Relaxed structures from a DFT study of interstitial H in amorphous In-Zn oxide (In:Zn = 2:1)

They can include metastable forms and reference structures, such as a clean host or a free molecule. Learned potentials proposed many of the starting structures, and made any amorphous part.

A periodic cell (HIn48O96Zn24, charge +1), relaxed in HSE06:
169
Lattice="13.0123 0 0 0 13.0123 0 0 0 13.0123" pbc="T T T"
O 3.725 1.416 0.64
O 10.774 6.546 0.674
In 3.017 12.368 0.654
In 4.242 9.365 0.836
In 9.209 2.762 0.876
O 2.769 7.92 0.931
Zn 5.772 4.915 0.985
O 7.739 11.076 0.953
O 0.924 5.57 1.102
O 7.19 6.314 1.079
Zn 9.694 11.024 1.217
Zn 7.237 0.044 1.279
Zn 1.261 9.28 1.39
O 0.177 12.094 1.434
In 12.19 1.009 1.543
O 0.927 2.331 1.54
O 11.189 2.909 1.643
In 7.46 8.919 1.565
O 3.997 5.522 1.692
O 2.78 10.565 1.797
In 12.962 4.08 2.237
O 10.453 12.683 2.179
O 8.162 1.396 2.278
O 10.82 9.821 2.315
O 5.583 12.648 2.35
O 5.583 3.192 2.426
O 8.587 4.087 2.426
In 11.185 7.578 2.37
O 5.48 9.147 2.542
In 4.536 1.357 2.619
In 2.25 6.708 2.609
O 0.389 7.951 2.568
O 2.747 0.133 2.77
O 8.889 7.886 2.821
In 7.983 6.013 3.029
In 12.046 11.483 3.04
Zn 5.942 11.031 3.244
Zn 7.291 2.788 3.306
Zn 10.336 3.92 3.298
O 11.57 5.405 3.303
Zn 9.38 0.587 3.607
In 4.443 4.481 3.628
O 12.617 0.648 3.721
O 7.706 10.304 3.696
In 2.697 11.367 3.807
In 1.575 1.454 3.923
O 6.148 5.76 3.919
O 0.806 10.574 4.008
O 2.547 5.28 4.062
In 9.688 9.525 4.115
O 0.389 3.227 4.167
O 3.619 2.378 4.253
Zn 4.593 8.674 4.258
O 2.727 7.931 4.354
O 11.232 8.072 4.444
O 10.046 2.378 4.474
In 0.491 8.374 4.606
O 4.427 10.653 4.671
O 8.867 5.636 4.942
O 11.227 11.061 4.903
Zn 11.888 2.066 4.98
O 7.037 2.608 5.203
Zn 0.921 4.743 5.16
O 8.636 12.668 5.204
In 10.97 6.279 5.486
Zn 7.531 10.922 5.504
O 1.79 12.937 5.522
O 0.13 6.508 5.67
O 5.508 0.178 5.938
In 8.925 3.66 5.922
O 4.733 4.599 5.922
In 6.598 5.888 5.945
In 3.337 6.369 5.884
O 5.161 7.572 5.858
In 0.129 11.493 5.857
In 4.902 2.319 5.977
O 9.097 9.853 6.08
O 10.894 4.398 6.309
O 0.55 9.367 6.377
In 7.47 0.836 6.542
Zn 4.881 11.48 6.473
In 10.06 11.786 6.585
O 1.993 4.942 6.738
O 12.645 2.166 6.842
O 11.846 12.804 6.975
H 12.287 1.255 7.081
O 6.612 10.512 7.168
O 7.623 4.729 7.312
O 8.899 2.21 7.398
Zn 0.898 6.457 7.545
O 10.821 7.409 7.452
O 7.509 7.463 7.522
Zn 12.102 8.909 7.546
In 1.848 0.405 7.603
O 3.256 1.976 7.559
O 2.697 7.46 7.63
In 5.655 8.678 7.588
In 9.221 8.703 7.745
O 5.973 2.012 7.765
O 4.058 10.222 7.754
O 1.101 11.408 7.786
Zn 2.929 3.827 7.89
In 2.063 9.496 7.884
In 11.707 3.686 7.988
O 10.993 10.391 8.035
O 8.572 12.565 7.965
Zn 7.258 3.183 8.528
O 12.98 5.155 8.743
O 0.295 8.029 8.854
In 12.205 11.881 8.891
Zn 9.469 1.28 8.994
In 4.674 1.089 9.085
In 7.887 5.99 9.051
In 7.473 11.198 9.124
O 0.527 0.642 9.244
O 5.24 7.496 9.195
O 3.159 12.605 9.257
O 9.894 5.462 9.39
O 3.068 4.915 9.461
In 11.571 6.69 9.512
O 8.696 9.495 9.543
O 10.966 2.833 9.696
In 3.264 7.111 9.713
O 5.85 12.498 9.688
O 10.778 0.116 9.919
O 6.573 4.535 9.882
In 4.19 10.863 9.918
O 2.646 9.288 9.977
O 7.946 2.08 10.058
O 6.011 9.948 10.358
O 0.247 11.104 10.544
Zn 1.675 12.584 10.481
In 1.128 4.76 10.589
In 12.287 1.552 10.65
O 4.396 2.261 10.706
O 11.458 8.302 10.813
In 0.605 8.855 10.838
In 4.664 4.349 10.853
Zn 10.457 4.313 10.891
O 7.895 6.926 10.936
Zn 7.194 0.617 10.983
In 6.102 7.898 11.097
O 8.147 11.808 11.081
O 0.702 2.849 11.249
O 12.137 5.353 11.245
O 1.657 6.808 11.171
Zn 7.577 3.561 11.338
In 9.767 9.356 11.321
O 4.519 6.472 11.541
In 9.88 12.822 11.797
O 2.801 4.195 12.108
In 6.417 11.096 12.218
O 1.681 0.127 12.29
O 9.124 4.319 12.316
O 4.188 11.047 12.394
O 10.614 10.973 12.423
O 11.815 0.567 12.454
Zn 5.193 1.855 12.463
O 5.979 3.676 12.514
In 12.722 11.504 12.546
O 6.204 0.205 12.596
O 8.78 1.31 12.561
In 2.028 2.312 12.751
In 8.838 6.45 12.787
O 0.438 9.555 12.758
In 2.912 6.097 12.888
Zn 12.438 6.078 12.947
O 6.048 8.998 12.899
O 8.853 8.572 12.976

A periodic cell (HIn48O96Zn24, charge +1), relaxed in r2SCAN:
169
Lattice="13.0123 0 0 0 13.0123 0 0 0 13.0123" pbc="T T T"
O 8.929 8.636 0.034
O 6.083 9.065 0.007
Zn 5.715 5.363 0.593
O 3.712 1.282 0.653
O 10.788 6.5 0.714
In 2.759 12.286 0.686
O 7.855 11.237 0.822
In 9.307 2.919 0.892
In 4.231 9.357 0.914
Zn 7.536 0.227 0.999
O 2.751 7.907 0.977
O 0.953 5.581 1.088
O 7.274 6.375 1.133
Zn 9.74 10.923 1.16
Zn 1.229 9.244 1.416
O 0.298 12.089 1.4
In 12.249 0.997 1.542
O 0.975 2.288 1.494
In 7.525 8.971 1.639
O 11.238 2.902 1.711
O 4.022 5.515 1.651
O 2.768 10.51 1.907
O 10.547 12.661 2.11
In 13.01 4.077 2.22
O 10.809 9.754 2.302
O 5.666 2.904 2.383
In 11.15 7.528 2.446
O 8.2 1.177 2.549
O 8.666 3.988 2.559
O 0.363 7.919 2.577
O 5.454 8.979 2.646
In 4.603 1.148 2.658
In 2.238 6.67 2.656
O 5.864 12.522 2.667
O 2.771 0.073 2.784
O 8.865 7.825 2.928
In 12.063 11.39 2.97
In 7.954 5.922 3.103
O 11.589 5.427 3.332
Zn 7.317 2.709 3.386
In 4.459 4.312 3.35
O 7.799 10.423 3.394
Zn 5.788 10.757 3.432
Zn 10.47 3.874 3.459
Zn 7.643 12.426 3.548
Zn 9.862 0.778 3.601
O 12.598 0.561 3.752
In 1.573 1.475 3.885
In 2.642 11.363 3.925
O 6.131 5.466 4.024
O 0.745 10.517 4
O 0.472 3.248 4.067
O 2.684 5.207 4.081
O 3.67 2.355 4.242
In 9.595 9.513 4.174
Zn 4.518 8.558 4.327
O 2.667 7.892 4.389
O 11.204 8.078 4.526
In 0.449 8.354 4.635
O 10.297 2.37 4.652
O 4.347 10.536 4.789
O 11.123 11 4.837
O 8.919 5.563 4.994
O 8.741 12.873 5.058
Zn 0.978 4.6 5.233
O 7.058 2.636 5.286
Zn 11.928 1.553 5.434
O 1.789 12.904 5.418
In 11.011 6.232 5.533
O 0.166 6.461 5.653
O 5.538 0.14 5.848
In 0.026 11.509 5.805
In 3.342 6.303 5.87
O 5.175 7.466 5.869
In 4.92 2.296 6.001
In 9.032 3.636 6.039
In 6.55 5.713 6.062
O 8.834 9.837 6.099
O 4.706 4.544 6.393
O 0.534 9.404 6.4
In 7.464 0.785 6.547
O 10.964 4.401 6.5
Zn 4.982 11.464 6.483
In 9.898 11.723 6.47
H 7.44 10.206 6.604
O 0.235 2.265 6.718
O 11.679 12.925 6.745
O 1.984 4.965 6.8
O 6.636 10.363 7.213
In 1.58 0.729 7.427
O 8.866 2.142 7.438
O 7.71 4.685 7.421
Zn 0.904 6.515 7.514
O 10.845 7.409 7.475
O 2.711 7.578 7.549
O 3.266 2.016 7.559
O 7.435 7.423 7.606
In 5.554 8.563 7.644
Zn 12.099 8.936 7.585
In 9.198 8.64 7.724
O 1.023 11.578 7.701
O 5.981 1.919 7.823
Zn 3.26 3.975 7.8
In 2.079 9.677 7.831
O 4.128 10.239 7.783
In 12.142 3.535 7.904
O 10.975 10.441 7.931
O 8.514 12.489 7.911
Zn 7.249 3.124 8.573
O 0.048 5.196 8.77
In 12.112 12.001 8.77
O 0.292 8.013 8.858
Zn 9.541 1.359 9.002
In 4.538 1.081 9.088
In 7.86 5.992 9.146
O 0.424 0.693 9.225
In 7.476 11.16 9.156
O 5.15 7.465 9.347
O 3.116 12.555 9.257
O 3.142 4.983 9.47
In 11.608 6.677 9.52
O 8.726 9.473 9.542
O 11.051 2.886 9.585
O 9.848 5.608 9.573
In 3.128 7.176 9.6
O 5.819 12.494 9.652
O 10.726 0.155 9.934
O 6.58 4.492 9.918
O 2.591 9.356 9.928
In 4.17 10.897 10.001
O 8.018 2.07 10.152
Zn 1.591 12.55 10.349
O 6.004 9.954 10.427
O 0.135 11.112 10.433
In 1.183 4.747 10.576
In 12.262 1.588 10.688
Zn 7.031 0.611 10.834
O 4.381 2.234 10.776
Zn 10.502 4.302 10.835
In 0.58 8.926 10.816
In 4.675 4.341 10.869
O 11.496 8.274 10.889
O 7.855 6.973 11.022
O 8.113 11.874 11.059
O 0.75 2.83 11.221
O 1.716 6.843 11.166
In 6.062 7.929 11.212
O 12.191 5.321 11.264
In 9.795 9.36 11.317
Zn 7.584 3.547 11.395
In 9.816 12.85 11.813
O 4.776 6.344 11.925
O 2.809 4.199 12.101
O 1.585 0.088 12.188
O 9.175 4.335 12.3
In 6.39 11.141 12.274
O 10.648 11 12.376
O 11.756 0.607 12.472
O 4.14 11.037 12.453
In 12.736 11.575 12.473
O 6.202 0.263 12.583
Zn 5.197 1.921 12.588
O 6.006 3.708 12.56
In 2.098 2.258 12.689
O 0.596 9.683 12.731
O 8.783 1.311 12.802
In 8.9 6.499 12.79
In 2.865 6.113 12.888
Zn 12.437 6.068 12.956

A periodic cell (HIn48O96Zn24, charge +1), relaxed in HSE06:
169
Lattice="13.0123 0 0 0 13.0123 0 0 0 13.0123" pbc="T T T"
O 8.911 8.641 0.027
O 6.084 9.054 0.026
O 3.703 1.286 0.636
Zn 5.714 5.35 0.585
O 10.776 6.538 0.716
In 2.813 12.279 0.66
In 9.349 2.962 0.846
O 7.844 11.229 0.835
In 4.239 9.343 0.934
Zn 7.565 0.242 0.982
O 2.766 7.89 0.982
O 0.957 5.563 1.101
O 7.281 6.348 1.131
Zn 9.745 10.963 1.177
Zn 1.239 9.238 1.393
O 0.235 12.075 1.409
In 12.224 0.987 1.537
O 0.948 2.278 1.485
In 7.535 8.997 1.648
O 11.237 2.899 1.7
O 4.019 5.503 1.655
O 2.768 10.513 1.89
O 10.529 12.675 2.133
In 12.992 4.056 2.228
O 10.784 9.759 2.326
O 5.635 2.9 2.384
O 8.631 3.971 2.493
In 11.153 7.529 2.457
In 4.594 1.142 2.643
O 8.144 1.128 2.589
In 2.221 6.66 2.647
O 0.367 7.93 2.579
O 5.445 8.966 2.663
O 5.814 12.508 2.708
O 2.763 0.067 2.759
O 8.835 7.824 2.941
In 12.037 11.401 2.989
In 7.95 5.913 3.089
In 4.442 4.299 3.344
O 11.649 5.428 3.288
Zn 7.301 2.706 3.371
O 7.79 10.418 3.409
Zn 5.768 10.742 3.436
Zn 10.396 3.971 3.475
Zn 9.828 0.817 3.608
Zn 7.621 12.42 3.566
O 12.591 0.571 3.738
In 1.564 1.453 3.854
In 2.626 11.365 3.899
O 6.149 5.431 4.027
O 0.738 10.527 4.007
O 0.51 3.232 4.055
O 2.695 5.217 4.077
O 3.67 2.329 4.234
In 9.587 9.508 4.184
Zn 4.501 8.547 4.346
O 2.655 7.873 4.388
O 11.2 8.066 4.521
O 10.299 2.409 4.646
In 0.445 8.364 4.63
O 9.106 5.432 4.83
O 4.308 10.526 4.788
O 11.13 10.989 4.85
O 8.742 12.882 5.078
Zn 0.978 4.596 5.219
O 7.039 2.638 5.283
Zn 11.934 1.574 5.409
O 1.768 12.913 5.4
In 11.039 6.234 5.547
O 0.172 6.473 5.649
In 0.029 11.5 5.812
O 5.553 0.122 5.882
In 3.283 6.311 5.876
O 5.152 7.416 5.909
In 4.9 2.239 5.988
In 9.049 3.638 6.041
In 6.407 5.602 6.066
O 8.853 9.841 6.111
O 4.632 4.487 6.37
O 0.556 9.401 6.399
O 10.958 4.428 6.549
Zn 4.997 11.43 6.475
In 9.907 11.734 6.466
In 7.467 0.795 6.552
H 7.451 10.2 6.625
O 0.203 2.284 6.737
O 11.7 12.92 6.736
O 1.959 4.958 6.801
O 6.653 10.348 7.232
In 1.534 0.745 7.394
O 7.706 4.738 7.361
O 8.831 2.177 7.454
Zn 0.885 6.511 7.525
O 10.843 7.431 7.478
O 3.244 1.972 7.558
O 2.681 7.565 7.562
Zn 12.111 8.943 7.58
O 7.468 7.479 7.686
In 5.591 8.543 7.658
O 1.044 11.582 7.692
O 5.957 1.932 7.811
Zn 3.217 3.94 7.799
In 9.219 8.678 7.753
In 2.095 9.679 7.827
O 4.144 10.2 7.78
In 12.141 3.56 7.923
O 11.002 10.463 7.916
O 8.522 12.496 7.901
Zn 7.231 3.138 8.553
O 0.05 5.2 8.797
In 12.121 12.01 8.764
O 0.277 8.016 8.875
Zn 9.536 1.394 9.015
In 4.539 1.052 9.07
In 7.885 6.009 9.14
O 0.441 0.683 9.221
In 7.508 11.18 9.17
O 3.158 12.513 9.325
O 5.122 7.513 9.376
O 3.145 4.973 9.467
In 11.617 6.694 9.536
O 11.074 2.891 9.598
O 9.864 5.63 9.564
In 3.119 7.172 9.6
O 8.784 9.529 9.565
O 5.847 12.489 9.62
O 10.737 0.172 9.919
O 6.588 4.519 9.877
O 2.583 9.36 9.915
In 4.206 10.858 9.978
O 8.012 2.084 10.158
O 0.118 11.121 10.436
Zn 1.597 12.534 10.352
O 6.027 9.963 10.46
In 1.191 4.749 10.593
In 12.283 1.582 10.676
O 4.448 2.241 10.724
Zn 7.024 0.614 10.823
Zn 10.526 4.327 10.827
In 0.577 8.949 10.803
In 4.681 4.34 10.852
O 11.501 8.286 10.894
O 7.844 6.963 11.028
O 8.12 11.902 11.073
O 0.766 2.824 11.209
O 1.742 6.829 11.169
In 6.066 7.926 11.231
O 12.21 5.335 11.281
In 9.818 9.372 11.347
Zn 7.58 3.578 11.372
In 9.834 12.866 11.792
O 4.778 6.333 11.923
O 2.815 4.182 12.102
O 1.592 0.063 12.207
O 9.181 4.36 12.276
In 6.399 11.146 12.29
O 10.645 11.022 12.387
O 11.771 0.611 12.452
O 6.002 3.712 12.53
O 4.176 11.025 12.491
In 12.741 11.576 12.479
O 6.214 0.272 12.585
Zn 5.184 1.921 12.561
In 2.069 2.256 12.71
O 0.597 9.684 12.712
O 8.837 1.313 12.83
In 8.889 6.517 12.797
In 2.879 6.095 12.89
Zn 12.432 6.074 12.981

A periodic cell (HIn48O96Zn24, charge +1), relaxed in r2SCAN:
169
Lattice="13.0123 0 0 0 13.0123 0 0 0 13.0123" pbc="T T T"
O 8.867 8.566 0.007
O 3.728 1.406 0.626
O 10.782 6.495 0.671
In 2.976 12.359 0.659
In 4.231 9.362 0.839
In 9.195 2.76 0.888
O 2.746 7.927 0.928
O 7.757 11.09 0.944
Zn 5.776 4.898 0.964
O 0.93 5.576 1.09
O 7.163 6.305 1.117
Zn 7.279 0.056 1.243
Zn 9.698 11.003 1.205
Zn 1.248 9.3 1.414
O 0.215 12.109 1.436
In 12.179 1.015 1.554
O 0.954 2.325 1.577
O 11.188 2.921 1.649
In 7.464 8.932 1.603
O 3.997 5.516 1.679
O 2.775 10.559 1.822
In 12.956 4.095 2.233
O 10.447 12.672 2.169
O 8.154 1.393 2.305
O 10.825 9.806 2.297
O 5.608 12.618 2.308
O 5.609 3.182 2.37
O 8.583 4.086 2.449
In 11.177 7.553 2.365
In 4.576 1.336 2.6
In 2.234 6.72 2.614
O 0.376 7.951 2.56
O 5.465 9.135 2.56
O 2.772 0.137 2.764
O 8.894 7.854 2.843
In 12.05 11.47 3.023
In 7.939 5.997 3.081
Zn 7.286 2.792 3.323
Zn 10.335 3.917 3.314
O 11.56 5.412 3.313
Zn 5.93 11.032 3.252
Zn 9.378 0.563 3.607
In 4.401 4.444 3.555
O 12.608 0.643 3.728
O 7.701 10.278 3.661
In 2.701 11.386 3.842
In 1.574 1.48 3.869
O 6.113 5.622 4.016
O 0.8 10.571 3.998
O 2.551 5.28 4.077
In 9.695 9.517 4.113
O 3.645 2.419 4.224
O 0.378 3.242 4.173
Zn 4.58 8.685 4.264
O 2.709 7.96 4.352
O 10.05 2.35 4.468
O 11.238 8.076 4.452
In 0.469 8.394 4.608
O 4.443 10.655 4.69
O 11.211 11.058 4.895
Zn 11.894 2.069 4.981
O 8.884 5.623 4.966
O 7.025 2.614 5.213
Zn 0.902 4.74 5.185
O 8.608 12.635 5.179
In 10.976 6.264 5.488
Zn 7.492 10.89 5.473
O 1.803 12.954 5.483
O 0.135 6.521 5.669
O 5.147 7.575 5.841
In 0.118 11.523 5.843
O 5.496 0.167 5.891
In 8.948 3.648 5.929
In 3.305 6.405 5.879
In 4.909 2.295 5.978
In 6.548 5.852 6.044
O 9.063 9.836 6.072
O 4.672 4.588 6.214
O 10.962 4.34 6.274
O 0.526 9.395 6.387
In 7.47 0.813 6.537
Zn 4.861 11.504 6.498
In 10.031 11.765 6.58
O 12.75 2.093 6.828
O 1.958 4.968 6.753
H 12.297 1.198 7.047
O 11.803 12.817 6.973
O 6.597 10.518 7.15
O 7.664 4.694 7.347
O 8.931 2.175 7.385
O 10.822 7.386 7.445
O 3.282 2.023 7.532
O 7.48 7.437 7.504
Zn 12.085 8.904 7.545
In 1.795 0.518 7.567
Zn 0.895 6.481 7.554
O 2.697 7.504 7.628
In 5.624 8.685 7.59
Zn 3.221 3.982 7.744
In 9.207 8.673 7.737
O 6.011 1.973 7.774
O 4.05 10.247 7.767
O 1.089 11.469 7.769
In 2.043 9.54 7.894
In 11.789 3.633 7.964
O 10.964 10.375 8.042
O 8.564 12.551 7.975
Zn 7.286 3.156 8.539
O 12.98 5.16 8.733
O 0.283 8.03 8.849
In 12.194 11.879 8.888
Zn 9.488 1.257 8.982
In 4.644 1.102 9.074
In 7.868 5.991 9.078
In 7.452 11.173 9.116
O 5.264 7.451 9.184
O 3.131 12.627 9.23
O 0.501 0.666 9.252
O 3.104 4.936 9.431
O 9.873 5.464 9.408
In 11.563 6.679 9.515
O 8.652 9.442 9.545
O 10.956 2.829 9.669
In 3.266 7.123 9.709
O 5.836 12.503 9.693
O 10.766 0.102 9.934
O 6.576 4.505 9.889
O 2.637 9.292 9.987
In 4.159 10.893 9.958
O 7.975 2.056 10.066
O 5.988 9.938 10.347
In 1.148 4.742 10.544
O 0.258 11.098 10.529
Zn 1.668 12.605 10.458
In 12.264 1.558 10.672
O 4.36 2.252 10.721
In 4.662 4.351 10.848
O 11.453 8.291 10.835
Zn 10.447 4.299 10.882
In 0.596 8.848 10.851
Zn 7.16 0.601 10.951
O 7.892 6.92 10.972
In 6.095 7.902 11.106
O 8.139 11.781 11.072
O 12.133 5.328 11.23
O 1.64 6.805 11.163
O 0.678 2.859 11.28
Zn 7.585 3.533 11.341
In 9.745 9.344 11.325
O 4.519 6.484 11.557
In 9.851 12.809 11.812
O 2.804 4.199 12.091
In 6.409 11.087 12.223
O 1.643 0.124 12.276
O 9.122 4.297 12.319
O 4.155 11.043 12.37
O 10.623 10.961 12.42
O 11.783 0.574 12.476
Zn 5.2 1.842 12.452
O 5.986 3.658 12.507
In 12.733 11.522 12.537
O 6.191 0.19 12.582
O 8.72 1.27 12.612
In 2.038 2.313 12.745
In 8.832 6.433 12.82
O 0.441 9.568 12.774
In 2.89 6.105 12.881
Zn 12.445 6.058 12.921
O 6.056 9.008 12.917

A periodic cell (HIn48O96Zn24, charge +1), relaxed in HSE06:
169
Lattice="13.0123 0 0 0 13.0123 0 0 0 13.0123" pbc="T T T"
O 3.719 1.412 0.626
In 3.009 12.365 0.641
O 10.769 6.531 0.677
In 4.233 9.364 0.844
In 9.201 2.753 0.893
O 2.761 7.918 0.938
Zn 5.776 4.91 0.953
O 7.737 11.072 0.952
O 0.928 5.573 1.103
O 7.169 6.312 1.131
Zn 7.264 0.064 1.243
Zn 9.689 11.016 1.217
Zn 1.252 9.289 1.391
O 0.164 12.088 1.433
In 12.175 1.004 1.545
O 0.923 2.326 1.533
In 7.456 8.913 1.58
O 11.179 2.903 1.652
O 3.998 5.517 1.681
O 2.774 10.572 1.8
In 12.945 4.071 2.219
O 10.444 12.674 2.184
O 8.15 1.397 2.306
O 10.803 9.804 2.318
O 5.593 12.635 2.317
O 5.593 3.173 2.377
O 8.564 4.092 2.415
In 11.176 7.55 2.38
In 4.556 1.341 2.596
In 2.22 6.714 2.609
O 0.377 7.961 2.566
O 5.469 9.135 2.553
O 2.758 0.143 2.766
O 8.859 7.86 2.85
In 12.03 11.472 3.037
In 7.934 5.995 3.091
Zn 5.943 11.033 3.235
Zn 7.283 2.8 3.322
Zn 10.302 3.974 3.319
O 11.606 5.405 3.285
In 4.403 4.442 3.544
Zn 9.376 0.587 3.614
O 12.614 0.647 3.714
O 7.698 10.292 3.694
In 2.69 11.381 3.809
In 1.571 1.457 3.901
O 0.8 10.585 4.007
O 2.578 5.291 4.074
O 6.135 5.585 4.05
In 9.678 9.507 4.118
O 3.658 2.409 4.233
O 0.408 3.231 4.153
O 2.7 7.949 4.345
Zn 4.566 8.69 4.261
O 11.226 8.063 4.447
O 10.055 2.385 4.471
In 0.464 8.401 4.605
O 4.419 10.659 4.668
O 9.002 5.548 4.876
O 11.224 11.05 4.906
Zn 11.898 2.078 4.958
O 7.021 2.61 5.217
Zn 0.914 4.741 5.162
O 8.635 12.651 5.204
In 10.996 6.26 5.499
Zn 7.522 10.908 5.502
O 1.793 12.957 5.502
O 0.139 6.526 5.656
O 5.521 0.155 5.911
In 8.966 3.651 5.939
In 3.276 6.41 5.879
O 5.127 7.556 5.854
In 0.125 11.515 5.851
In 4.915 2.267 5.975
In 6.46 5.805 6.085
O 9.086 9.83 6.083
O 4.645 4.58 6.236
O 10.961 4.365 6.331
O 0.531 9.387 6.385
In 7.479 0.819 6.543
Zn 4.873 11.478 6.476
In 10.049 11.764 6.588
O 1.949 4.966 6.745
O 12.729 2.101 6.815
H 12.303 1.204 7.036
O 11.82 12.81 6.969
O 6.604 10.493 7.166
O 7.675 4.717 7.326
O 8.907 2.187 7.392
O 3.283 1.999 7.534
O 7.471 7.434 7.535
O 10.812 7.399 7.45
Zn 12.081 8.912 7.549
In 1.819 0.484 7.584
Zn 0.884 6.473 7.552
O 2.68 7.496 7.631
In 5.627 8.675 7.587
Zn 3.204 3.969 7.741
In 9.194 8.669 7.742
O 6.001 1.974 7.77
O 4.05 10.23 7.754
O 1.099 11.453 7.769
In 2.046 9.531 7.887
In 11.828 3.628 7.972
O 10.982 10.396 8.045
O 8.565 12.543 7.968
Zn 7.276 3.159 8.53
O 12.984 5.163 8.751
O 0.274 8.031 8.855
In 12.2 11.89 8.885
Zn 9.483 1.276 8.989
In 4.652 1.095 9.072
In 7.877 5.991 9.088
In 7.465 11.175 9.123
O 0.508 0.656 9.243
O 5.229 7.497 9.199
O 3.144 12.616 9.247
O 3.1 4.934 9.434
O 9.87 5.506 9.449
In 11.572 6.684 9.525
O 8.682 9.459 9.548
O 10.986 2.842 9.671
In 3.252 7.12 9.708
O 5.84 12.497 9.669
O 10.772 0.117 9.927
O 6.571 4.514 9.866
In 4.18 10.88 9.921
O 2.632 9.304 9.972
O 7.971 2.065 10.075
O 5.996 9.949 10.364
O 0.237 11.108 10.534
Zn 1.663 12.591 10.465
In 1.154 4.747 10.558
In 12.277 1.554 10.663
O 4.395 2.262 10.699
In 4.659 4.354 10.839
O 11.459 8.295 10.833
In 0.597 8.859 10.836
Zn 7.162 0.595 10.943
Zn 10.465 4.31 10.888
O 7.852 6.902 10.983
In 6.08 7.905 11.108
O 8.136 11.794 11.073
O 0.705 2.846 11.24
O 12.154 5.336 11.245
O 1.653 6.809 11.161
Zn 7.579 3.553 11.335
In 9.76 9.338 11.332
O 4.514 6.475 11.553
In 9.859 12.815 11.795
O 2.797 4.197 12.096
In 6.409 11.091 12.227
O 1.664 0.119 12.283
O 9.123 4.301 12.321
O 4.178 11.042 12.392
O 10.605 10.968 12.42
O 11.796 0.568 12.458
Zn 5.189 1.854 12.45
O 5.976 3.676 12.493
In 12.716 11.51 12.538
O 6.19 0.199 12.576
O 8.75 1.263 12.623
In 2.024 2.309 12.741
In 8.82 6.43 12.82
O 0.447 9.569 12.752
In 2.897 6.101 12.881
Zn 12.434 6.075 12.939
O 6.041 9.001 12.913
O 8.849 8.556 12.993
